Relaxed surfaces of CdBeAs4 (Pc)

Miller indices refer to the conventional cell with roughly a = 5.3 Å, b = 5.3 Å, c = 9.6 Å, beta = 91.9°. A slab's termination, or an adsorbate's site, needn't be the most stable one. Unless it was free, the lattice is the bulk crystal's, which may come from another functional.

A (001) slab (16 As, 4 Be and 4 Cd atoms), relaxed in r2SCAN+rVV10 with the first 12 atoms held:
24
Lattice="5.362 0 0 0 5.3459 0 0 0 31.5818" pbc="T T F"
Be 3.583 1.53 11.968
As 1.971 5.226 12.02
As 0.094 0.822 13.2
As 2.852 3.264 13.261
As 1.131 2.432 14.707
Cd 4.676 4.289 14.836
Be 1.779 1.685 16.746
As 3.391 0.035 16.798
As 5.268 0.977 17.978
As 2.51 3.42 18.039
As 4.231 2.587 19.485
Cd 0.686 4.444 19.614
As 3.489 4.963 7.028
Be 1.939 1.138 7.682
As 5.219 0.615 8.388
As 2.551 3.135 8.49
As 4.244 2.255 9.927
Cd 0.697 4.118 10.05
Be 3.572 1.866 21.53
As 1.949 0.222 21.573
As 0.111 1.203 22.793
As 2.79 3.584 22.819
Cd 4.909 4.369 24.068
As 1.341 2.551 24.422

A (102) slab (24 As, 6 Be and 6 Cd atoms), relaxed in r2SCAN+rVV10 with the first 12 atoms held:
36
Lattice="5.362 0 0 0 14.5725 0 0 0 23.0281" pbc="T T F"
As 2.852 0.597 10.695
As 2.51 7.883 10.695
Be 1.779 5.725 10.856
Be 3.583 13.012 10.856
Cd 4.676 2.403 11.213
Cd 0.686 9.689 11.213
As 3.391 4.513 11.978
As 1.971 11.8 11.978
As 1.131 0.916 12.333
As 5.268 5.999 12.251
As 4.231 8.202 12.333
As 0.094 13.285 12.251
As 2.641 4.607 6.865
As 2.721 11.894 6.865
Be 3.496 2.851 7.826
Be 1.866 10.137 7.826
Cd 4.396 6.178 7.89
Cd 0.966 13.464 7.89
As 1.971 1.279 8.459
As 3.391 8.565 8.459
As 0.151 2.83 8.791
As 1.193 5.028 8.78
As 5.211 10.116 8.791
As 4.169 12.314 8.78
As 2.535 3.889 14.213
As 2.827 11.175 14.213
Be 1.92 1.718 14.347
Be 3.442 9.004 14.347
Cd 0.577 5.545 14.757
Cd 4.785 12.831 14.757
As 3.599 0.516 15.169
As 1.763 7.803 15.169
As 5.279 1.982 15.506
As 0.083 9.268 15.506
As 4.167 4.082 15.946
As 1.195 11.369 15.946

A (111) slab (24 As, 6 Be and 6 Cd atoms), relaxed in r2SCAN+rVV10 with the first 12 atoms held:
36
Lattice="7.5716 0 0 -3.5781 10.3613 0 0 0 23.2665" pbc="T T F"
As 0.67 5.941 10.681
As 4.347 5.914 10.906
As 2.54 7.489 10.887
As 4.627 2.194 11.161
Cd -0.347 2.325 11.181
As -1.349 9.608 11.241
Be 3.641 4.046 12.015
Cd -1.209 7.149 12.033
As 1.334 4.083 12.063
As 4.224 0.08 12.304
As 0.221 0.095 12.429
Be 2.472 8.988 12.585
As 4.492 7.38 7.258
As 0.718 3.619 7.374
As 6.023 0.78 7.632
As 0.561 7.324 7.77
As -1.21 8.718 7.807
Cd 3.162 3.892 8.008
Be -0.132 5.328 8.544
As 5.11 5.475 8.587
Cd 2.652 8.739 8.59
As 0.412 1.649 8.754
As 4.068 1.522 8.914
Be 2.217 0.246 9.07
As 4.484 4.356 14.124
As 0.505 4.359 14.402
As -1.291 5.961 14.364
As 0.866 0.674 14.692
Cd 3.55 0.717 14.82
As 2.383 8.345 14.767
Be -0.503 2.412 14.905
Cd 2.553 5.828 14.979
Be -1.33 7.91 15.415
As 5.064 2.658 15.695
As 4.369 9.049 16.002
As 0.504 8.851 16.199

A (010) slab (32 As, 8 Be and 8 Cd atoms), relaxed in r2SCAN+rVV10:
48
Lattice="9.5608 0 0 -0.347 10.6861 0 0 0 25.2925" pbc="T T F"
As 4.19 6.716 7.086
As 8.578 5.232 8.043
Cd 2.428 8.478 8.03
Cd 3.419 4.583 8.222
As 7.961 7.445 8.268
As 8.803 1.306 8.384
Be 5.624 6.892 8.817
As 0.71 10.349 9.162
As 0.981 4.854 9.345
Be 6.878 1.327 9.615
As 5.048 2.889 9.582
As 4.565 8.661 9.768
As -0.229 8.28 10.091
As 0.022 2.714 10.211
As 6.044 5.082 10.434
Be 1.209 6.642 10.826
Be 1.497 1.138 10.917
As 5.953 10.341 10.966
As 3.532 2.064 11.316
As 3.272 7.487 11.464
Cd 7.941 3.953 11.92
Cd 7.933 9.238 12.172
As 4.908 5.869 12.421
As -0.022 5.945 12.626
As 4.932 0.602 12.666
As 0.301 0.526 12.872
Cd 3.326 3.895 13.121
Cd 2.987 9.296 13.372
As 8.226 2.144 13.829
As 8.139 7.407 13.976
As 1.346 4.998 14.327
Be 6.104 6.481 14.375
Be 6.163 1.299 14.467
As 1.09 10.425 14.858
As 4.628 8.057 15.082
As 4.725 2.937 15.201
As -0.042 3.318 15.525
Be 1.924 6.67 15.677
As 0.094 8.232 15.71
As 5.588 10.197 15.947
As 5.664 5.006 16.13
Be 1.017 1.549 16.475
As 3.849 6.649 16.908
As 3.354 2.102 17.024
Cd 8.026 9.927 17.071
As 3.624 10.575 17.249
Cd 7.382 3.134 17.263
As 9.144 1.373 18.207
